Relaxed structures from a DFT study of a free-standing (001) film of 3 cation layers cut from polar orthorhombic (Pca21) Hf0.5Zr0.5O2; polar axis c, Hf and Zr in alternate planes, bare

They can include metastable forms, forms that only their symmetry keeps from distorting, and reference structures, such as a clean host or a free molecule. Many lattices were held, and may come from another functional. Learned potentials proposed many of the starting structures, and made any amorphous part.

A film (3 Hf, 12 O and 3 Zr atoms), relaxed in r2SCAN+rVV10:
18
Lattice="5.0381 0 0 -0.0016 5.2489 0 0 0 20.8" pbc="T T F"
O 4.551 0.763 6.996
O 0.539 3.39 6.98
Zr 3.964 2.51 7.756
Hf 1.102 5.116 7.813
O 2.3 1.338 8.679
O 2.742 3.99 8.67
O 4.678 1.935 9.503
O 0.323 4.554 9.506
Hf 3.674 0.201 10.209
Zr 1.333 2.801 10.26
O 2.322 1.336 11.299
O 2.723 3.993 11.284
O 4.716 0.596 11.961
O 0.367 3.235 12.01
Hf 1.518 5.062 12.692
Zr 3.474 2.437 12.811
O 2.401 1.138 13.818
O 2.565 3.779 13.82

A film (3 Hf, 12 O and 3 Zr atoms), relaxed in r2SCAN+rVV10:
18
Lattice="5.0381 0 0 -0.0016 5.2489 0 0 0 21.2" pbc="T T F"
O 4.807 1.951 6.99
O 2.265 4.596 7.01
Hf 0.966 0.677 7.887
Zr 3.492 3.298 7.857
O 2.409 1.801 8.704
O 4.932 4.427 8.727
O 0.107 1.493 9.727
O 2.638 4.124 9.75
Hf 4.1 0.016 10.601
Zr 1.576 2.637 10.604
O 2.641 1.154 11.457
O 0.113 3.794 11.474
O 4.946 0.867 12.47
O 2.418 3.483 12.498
Zr 3.508 1.993 13.345
Hf 0.98 4.618 13.31
O 2.281 0.696 14.194
O 4.82 3.346 14.21
